Relaxed surfaces of Sr2CaSi2O7 (P-421m)

Miller indices refer to the conventional cell with roughly a = 8.3 Å, c = 5.2 Å. A slab's termination, or an adsorbate's site, needn't be the most stable one. Unless it was free, the lattice is the bulk crystal's, which may come from another functional.

A (001) slab (4 Ca, 28 O, 8 Si and 8 Sr atoms), relaxed in r2SCAN:
48
Lattice="8.3381 0 0 0 8.3381 0 0 0 25.8112" pbc="T T F"
Sr 6.782 2.613 7.964
Sr 1.556 5.725 7.964
O 0.503 1.712 8.796
O 2.457 3.666 8.796
O 5.881 4.673 8.796
O 7.835 6.626 8.796
O 5.504 1.335 9.243
O 0 4.169 9.209
O 2.834 7.003 9.243
Si 1.178 2.991 9.547
Si 7.16 5.347 9.547
Ca 0 0 10.196
Ca 4.169 4.169 10.196
Si 5.31 1.141 10.807
Si 3.028 7.197 10.807
O 1.375 2.794 11.126
O 6.963 5.544 11.126
O 4.169 0 11.21
O 6.652 0.615 11.569
O 4.784 2.483 11.569
O 3.554 5.855 11.569
O 1.686 7.723 11.569
Sr 2.653 1.517 12.729
Sr 5.686 6.822 12.729
Sr 6.822 2.653 13.082
Sr 1.517 5.686 13.082
O 0.615 1.686 14.242
O 2.483 3.554 14.242
O 5.855 4.784 14.242
O 7.723 6.652 14.242
O 0 4.169 14.601
O 5.544 1.375 14.685
O 2.794 6.963 14.685
Si 1.141 3.028 15.004
Si 7.197 5.31 15.004
Ca 0 0 15.616
Ca 4.169 4.169 15.616
Si 5.347 1.178 16.264
Si 2.991 7.16 16.264
O 4.169 0 16.602
O 1.335 2.834 16.568
O 7.003 5.504 16.568
O 6.626 0.503 17.015
O 4.673 2.457 17.015
O 3.666 5.881 17.015
O 1.712 7.835 17.015
Sr 2.613 1.556 17.848
Sr 5.725 6.782 17.848

A (101) slab (6 Ca, 42 O, 12 Si and 12 Sr atoms), relaxed in r2SCAN with the first 28 atoms held:
72
Lattice="8.3381 0 0 0 9.8482 0 0 0 29.7415" pbc="T T F"
O 7.101 2.487 12.137
Sr 6.907 9.271 12.275
Sr 2.738 8.201 13.03
O 2.932 5.137 13.168
O 1.237 0.393 13.453
Si 7.208 3.246 13.545
O 7.711 4.794 13.494
O 4.797 9.798 13.621
Ca 4.169 2.047 13.762
O 0 2.534 14.536
O 5.87 3.236 14.473
Sr 5.6 5.778 14.552
O 6.637 8.24 14.6
Si 1.13 1.332 14.748
Si 5.3 9.081 14.993
O 2.468 2.173 15.141
Sr 1.431 4.634 15.189
O 4.169 7.879 15.205
O 1.701 7.177 15.268
Ca 0 8.366 15.98
O 0.628 0.615 16.121
O 3.541 5.618 16.247
Si 3.039 7.166 16.196
O 5.406 0.172 16.288
O 7.101 5.275 16.574
Sr 6.907 2.212 16.712
Sr 2.738 1.142 17.466
O 2.932 7.926 17.605
O 6.187 9.732 7.959
Sr 2.555 5.59 8.823
Si 6.939 0.524 9.196
O 7.626 1.989 9.178
O 4.499 6.944 9.234
O 1.202 7.292 9.177
Ca 4.352 9.131 9.164
O 8.125 9.464 9.988
O 6.521 5.359 10.189
Sr 5.724 3.021 10.308
Si 1.069 8.454 10.257
O 5.753 0.543 10.384
O 2.371 9.422 10.426
Si 5.217 6.248 10.513
O 1.595 4.386 10.844
O 4.076 5.005 10.751
Sr 1.078 1.789 10.977
Ca 8.24 5.733 11.48
O 0.685 7.811 11.726
O 3.378 2.77 11.815
Si 2.95 4.339 11.772
O 5.38 7.177 11.824
O 1.211 3.235 17.918
O 7.547 7.642 17.926
O 4.854 2.602 18.016
Si 7.12 6.074 17.969
Ca 4.07 4.68 18.261
Sr 5.248 8.624 18.764
O 5.764 6.026 18.898
O 8.246 5.408 18.991
Si 1.048 4.165 19.229
O 6.54 0.99 19.316
O 1.584 0.022 19.357
Sr 1.555 7.392 19.433
Si 5.238 1.958 19.484
O 2.352 5.053 19.553
O 3.956 0.949 19.754
Si 2.77 0.04 20.546
O 0.33 3.469 20.508
Ca 0.183 1.282 20.577
O 5.371 3.121 20.564
O 3.457 8.423 20.564
Sr 6.724 4.823 20.919
O 2.018 0.68 21.782

A (211) slab (8 Ca, 56 O, 16 Si and 16 Sr atoms), relaxed in r2SCAN with the first 41 atoms held:
96
Lattice="9.8482 0 0 4.2711 12.1765 0 0 0 27.192" pbc="T T F"
O 3.831 3.275 11.402
Sr 6.895 3.508 11.355
O 8.288 7.519 11.366
O 10.548 8.708 11.622
Si 7.775 0.323 11.877
Ca 0.741 1.995 11.896
Sr 5.177 10.147 11.872
Sr 10.388 6.063 11.962
Si 7.086 6.59 12.045
O 3.082 5.821 12.104
O 8.241 10.114 12.108
Sr 4.472 0.439 12.398
Si 3.072 4.228 12.443
O 8.492 1.668 12.45
O 1.93 0.312 12.648
O 1.524 3.847 12.775
O 7.927 5.388 12.75
O 6.146 7.461 13.009
O 11.205 11.87 13.121
Ca 11.331 9.7 13.416
O 3.58 9.168 13.776
O 3.784 4.177 13.946
O 5.926 2.54 14.106
Si 1.94 0.072 14.259
O 10.891 6.508 14.44
Sr 4.107 6.742 14.393
O 5.499 10.752 14.404
O 7.759 11.942 14.66
Sr 7.965 1.204 14.91
Si 4.986 3.557 14.915
Ca 7.801 5.229 14.935
Sr 7.6 9.297 15
O 1.181 1.171 15.146
O 10.142 9.054 15.143
Si 4.297 9.824 15.083
Sr 1.684 3.673 15.436
O 5.704 4.902 15.488
Si 10.132 7.462 15.482
O 8.99 3.545 15.687
O 8.584 7.08 15.813
O 5.138 8.621 15.789
O 10.563 4.41 7.814
O 3.758 9.954 7.888
O 6.306 8.679 8.314
O 3.244 5.383 8.503
O 10.993 11.888 8.614
Sr 9.172 0.069 8.723
Si 11.51 5.526 8.666
O 10.821 6.957 8.82
Si 4.968 9.453 8.836
Ca 7.654 10.722 8.816
O 5.868 2.395 8.929
Sr 8.007 6.911 8.926
Sr 3.538 2.9 9.075
Si 9.961 3.766 9.254
Sr 11.583 9.328 9.261
Si 5.866 0.846 9.369
O 10.261 2.202 9.497
O 5.581 10.871 9.503
O 4.282 0.449 9.624
O 9.008 9.234 9.606
O 8.566 4.38 9.704
O 11.177 4.611 10.084
O 4.225 8.648 10.082
Ca 4.236 6.469 10.275
O 6.334 5.962 10.74
O 6.545 0.936 10.926
O 13.004 11.499 11.081
Si 9.011 9.024 11.219
O 4.076 2.982 16.132
O 13.25 10.74 16.053
O 6.398 0.12 16.594
Ca 4.309 0.863 16.591
O 10.839 7.355 16.971
Si 8.939 3.277 17.286
O 8.214 1.794 17.372
Sr 11.213 10 17.406
Sr 0.2 0.115 17.807
O 10.459 2.972 17.819
O 8.224 9.644 17.765
O 2.808 5.524 17.881
Si 6.923 0.872 17.975
Sr 5.565 4.371 17.995
O 8.135 4.421 18.044
O 7.074 12.148 18.004
Ca 4.856 8.123 18.109
Si 11.756 6.849 18.263
Sr 8.377 6.85 18.349
Si 7.073 10.597 18.259
O 5.757 1.841 18.465
O 6.128 6.54 18.609
O 12.549 8.189 18.62
O 5.679 10.114 18.786
O 11.994 11.926 18.806
Ca 1.552 4.277 19.242
O 10.664 6.294 19.345

A (201) slab (8 Ca, 56 O, 16 Si and 16 Sr atoms), relaxed in r2SCAN with the first 50 atoms held:
96
Lattice="8.3381 0 0 0 13.393 0 0 0 30.5888" pbc="T T F"
O 7.101 9.584 11.985
O 2.932 12.426 12.079
O 6.637 2.435 12.403
Si 5.3 3.359 12.495
O 7.711 12.211 12.501
O 4.169 2.295 13.093
O 0.628 5.036 13.101
Sr 6.907 6.739 13.13
Si 7.208 10.767 13.062
Sr 5.6 0.097 13.173
O 1.701 1.653 13.385
O 5.406 4.674 13.406
Ca 0 3.011 13.663
Ca 4.169 9.707 13.663
O 1.237 8.044 13.92
O 5.87 11.065 13.941
Sr 2.738 5.979 14.196
O 4.797 7.682 14.225
O 0 10.423 14.233
Sr 1.431 12.621 14.153
Si 3.039 1.951 14.265
O 3.541 0.507 14.826
Si 1.13 9.359 14.831
O 2.468 10.283 14.923
O 7.101 0.292 15.247
O 2.932 3.134 15.342
O 6.637 6.536 15.665
O 7.711 2.918 15.763
Si 5.3 7.46 15.758
Si 7.208 1.475 16.324
Sr 5.6 4.198 16.436
O 4.169 6.396 16.356
O 0.628 9.137 16.364
Sr 6.907 10.84 16.392
O 1.701 5.754 16.648
O 5.406 8.775 16.668
Ca 4.169 0.415 16.926
Ca 0 7.112 16.926
O 5.87 1.773 17.204
O 1.237 12.145 17.183
Sr 1.431 3.329 17.416
O 0 1.131 17.495
Si 3.039 6.052 17.527
Sr 2.738 10.08 17.459
O 4.797 11.783 17.488
Si 1.13 0.067 18.093
O 3.541 4.608 18.088
O 2.468 0.991 18.186
O 7.101 4.393 18.51
O 2.932 7.235 18.604
O 6.298 11.911 8.841
O 4.122 0.574 8.918
O 6.419 5.289 9.175
O 7.518 7.982 9.236
Si 5.101 12.831 9.487
Sr 6.926 2.969 9.947
Si 6.948 6.638 9.893
O 4.104 11.533 9.934
Sr 5.644 9.522 9.957
Ca 4.265 5.543 10.246
O 1.419 11.001 10.343
Ca 7.915 12.292 10.3
O 5.9 0.197 10.727
O 0.86 3.677 10.77
Sr 3.082 1.536 10.89
O 5.678 7.11 10.858
O 4.755 3.532 10.96
O 8.152 6.197 10.987
Si 2.889 11.215 11.002
Sr 1.057 8.601 11.052
O 2.371 5.957 11.336
Si 0.99 5.114 11.504
O 3.339 9.722 11.558
O 7.508 7.096 19.031
Si 5.159 11.705 19.084
O 6.541 10.862 19.253
Sr 5.226 8.218 19.537
Si 7.058 5.604 19.586
O 3.982 10.622 19.601
O 0.586 13.287 19.629
Sr 7.251 1.889 19.699
O 1.509 9.709 19.73
O 5.029 13.142 19.819
O 1.731 3.229 19.862
O 5.588 5.818 20.246
Ca 3.746 4.527 20.289
Ca 0.095 11.276 20.343
Sr 2.757 0.457 20.642
Sr 1.475 7.297 20.631
O 8.273 5.286 20.655
Si 2.779 10.181 20.695
Si 0.932 3.988 21.102
O 3.349 8.837 21.353
O 2.25 11.53 21.414
O 8.291 2.852 21.671
O 2.129 4.908 21.748

A (110) slab (8 Ca, 56 O, 16 Si and 16 Sr atoms), relaxed in r2SCAN with the first 32 atoms held:
96
Lattice="10.4808 0 0 0 11.7919 0 0 0 27.1919" pbc="T T F"
O 4.005 0.759 11.949
O 9.246 0.759 11.949
O 4.005 5.137 11.949
O 9.246 5.137 11.949
Si 0.455 8.844 12.247
Si 5.695 8.844 12.247
O 4.099 8.844 12.397
O 9.339 8.844 12.397
Sr 2.655 2.948 12.671
Sr 7.895 2.948 12.671
O 1.235 7.542 12.837
O 6.476 7.542 12.837
O 1.235 10.145 12.837
O 6.476 10.145 12.837
Ca 0 0 13.596
Ca 5.24 0 13.596
Ca 0 5.896 13.596
Ca 5.24 5.896 13.596
O 1.235 1.646 14.355
O 6.476 1.646 14.355
O 1.235 4.249 14.355
O 6.476 4.249 14.355
Sr 2.655 8.844 14.52
Sr 7.895 8.844 14.52
O 4.099 2.948 14.795
O 9.339 2.948 14.795
Si 0.455 2.948 14.945
Si 5.695 2.948 14.945
O 4.005 6.655 15.242
O 9.246 6.655 15.242
O 4.005 11.033 15.242
O 9.246 11.033 15.242
Ca 3.908 7.273 8.081
Ca 9.148 10.414 8.081
O 6.127 7.602 8.406
O 0.886 10.086 8.406
O 1.716 7.466 8.6
O 6.957 10.222 8.6
O 9.517 8.34 8.917
O 4.277 9.348 8.917
Si 0.633 8.602 9.014
Si 5.874 9.086 9.014
Sr 2.285 2.854 9.142
Sr 7.526 3.042 9.142
O 9.172 0.632 9.304
O 3.925 0.95 9.286
O 9.166 4.946 9.286
O 3.931 5.264 9.304
Sr 7.883 6.892 10.243
Sr 2.643 10.795 10.243
O 1.085 1.265 10.528
O 6.325 4.631 10.528
Si 9.96 1.277 10.578
Si 4.7 1.414 10.618
O 9.44 2.868 10.64
O 4.199 3.028 10.64
Si 9.941 4.482 10.618
Si 4.719 4.619 10.578
O 6.323 1.426 10.68
O 1.083 4.47 10.68
O 0.979 8.782 10.66
O 6.219 8.906 10.66
Sr 2.369 6.656 10.891
Sr 7.609 11.032 10.891
Sr 2.369 0.76 16.301
Sr 7.609 5.136 16.301
O 0.979 2.886 16.532
O 6.219 3.01 16.532
O 6.323 7.322 16.512
O 1.083 10.366 16.512
Si 9.96 7.173 16.614
Si 4.7 7.31 16.574
O 9.44 8.763 16.552
O 4.199 8.924 16.552
Si 9.941 10.378 16.574
Si 4.719 10.515 16.614
O 1.085 7.161 16.664
O 6.325 10.527 16.664
Sr 7.883 0.996 16.949
Sr 2.643 4.9 16.949
O 9.172 6.528 17.888
O 3.925 6.846 17.906
O 9.166 10.842 17.906
O 3.931 11.16 17.888
Sr 2.285 8.75 18.05
Sr 7.526 8.938 18.05
Si 0.633 2.706 18.178
Si 5.874 3.19 18.178
O 9.517 2.444 18.275
O 4.277 3.452 18.275
O 1.716 1.57 18.592
O 6.957 4.326 18.592
O 6.127 1.706 18.786
O 0.886 4.19 18.786
Ca 3.908 1.378 19.11
Ca 9.148 4.518 19.11

A (102) slab (10 Ca, 70 O, 20 Si and 20 Sr atoms), relaxed in r2SCAN with the first 62 atoms held:
120
Lattice="8.3381 0 0 0 17.4802 0 0 0 29.9398" pbc="T T F"
Si 7.208 8.334 11.94
O 1.701 2.173 12.105
O 2.932 10.259 12.055
O 4.169 2.868 12.222
Sr 6.907 14.484 12.241
Si 5.3 4.084 12.322
O 7.711 9.844 12.284
Si 1.13 6.177 12.618
O 3.541 0.417 12.657
O 0 7.394 12.718
Sr 2.738 13.258 12.699
O 5.87 8.088 12.836
O 7.101 0.002 12.885
Si 3.039 1.927 13
Ca 0 3.142 13.095
O 2.468 6.891 13.212
Sr 5.6 10.528 13.557
O 1.237 15.123 13.627
O 4.797 14.652 13.676
O 5.406 4.664 13.813
O 0.628 5.135 13.764
Sr 1.431 9.259 13.883
O 6.637 12.896 14.228
Ca 4.169 16.645 14.345
Si 7.208 0.38 14.44
O 2.932 2.304 14.555
O 1.701 11.699 14.605
Sr 6.907 6.529 14.741
O 4.169 12.393 14.722
O 7.711 1.89 14.783
Si 5.3 13.61 14.822
Si 1.13 15.703 15.118
Sr 2.738 5.303 15.199
O 3.541 9.943 15.156
O 0 16.919 15.218
O 5.87 0.134 15.335
O 7.101 9.528 15.385
Si 3.039 11.453 15.5
Ca 0 12.668 15.595
O 2.468 16.417 15.712
Sr 5.6 2.573 16.057
O 1.237 7.168 16.126
O 4.797 6.697 16.176
O 5.406 14.19 16.313
O 0.628 14.661 16.263
Sr 1.431 1.305 16.383
O 6.637 4.941 16.728
Ca 4.169 8.69 16.845
Si 7.208 9.905 16.94
O 1.701 3.744 17.104
O 2.932 11.83 17.055
O 4.169 4.439 17.222
Sr 6.907 16.055 17.24
Si 5.3 5.655 17.322
O 7.711 11.415 17.283
Si 1.13 7.748 17.617
O 3.541 1.988 17.656
O 0 8.965 17.718
Sr 2.738 14.829 17.699
O 5.87 9.659 17.835
O 7.101 1.573 17.885
Si 3.039 3.498 18
O 6.354 16.068 8.166
Sr 2.607 12.191 8.387
O 2.07 14.461 8.432
Sr 5.666 8.945 8.867
O 4.779 13.139 8.902
O 6.672 11.128 8.988
Ca 4.384 15.278 9.069
Si 7.08 16.323 9.549
O 1.769 10.277 9.587
Si 5.521 11.991 9.749
O 4.27 10.859 9.815
O 7.732 0.276 9.939
Si 1.47 14.544 9.921
O 3.671 8.428 10.117
O 8.306 15.245 10.095
O 7.013 8.042 10.395
Sr 2.668 3.913 10.488
Si 3.055 9.883 10.486
Ca 8.29 11.149 10.573
O 1.31 13.042 10.581
O 5.875 16.012 10.668
O 2.543 15.37 10.823
Sr 5.769 0.987 11.233
O 4.647 5.064 11.192
O 1.315 5.511 11.189
O 6.049 12.392 11.228
Sr 1.13 17.172 11.665
O 6.597 3.269 11.803
Ca 4.171 7.119 11.82
Ca 0.002 4.713 18.12
O 2.428 8.564 18.137
Sr 5.299 12.141 18.275
O 0.478 6.768 18.748
Sr 1.6 10.845 18.707
O 1.88 16.921 18.712
O 5.484 6.322 18.75
O 6.712 13.943 19.116
O 1.706 13.301 19.271
Ca 4.121 0.683 19.366
O 5.479 16.271 19.359
Si 7.224 1.949 19.454
O 2.844 3.79 19.545
Sr 6.837 7.92 19.452
O 7.84 3.405 19.822
O 4.137 14.068 19.845
O 3.562 11.557 20.001
Si 5.639 14.769 20.019
O 0.101 0.973 20.125
Si 1.352 17.322 20.191
O 5.938 1.555 20.353
Si 2.911 12.99 20.391
Ca 0.215 14.035 20.871
O 2.503 0.704 20.952
O 0.61 16.174 21.038
Sr 1.497 2.887 21.073
O 6.239 14.851 21.508
Sr 6.776 17.122 21.552
O 2.185 13.245 21.774
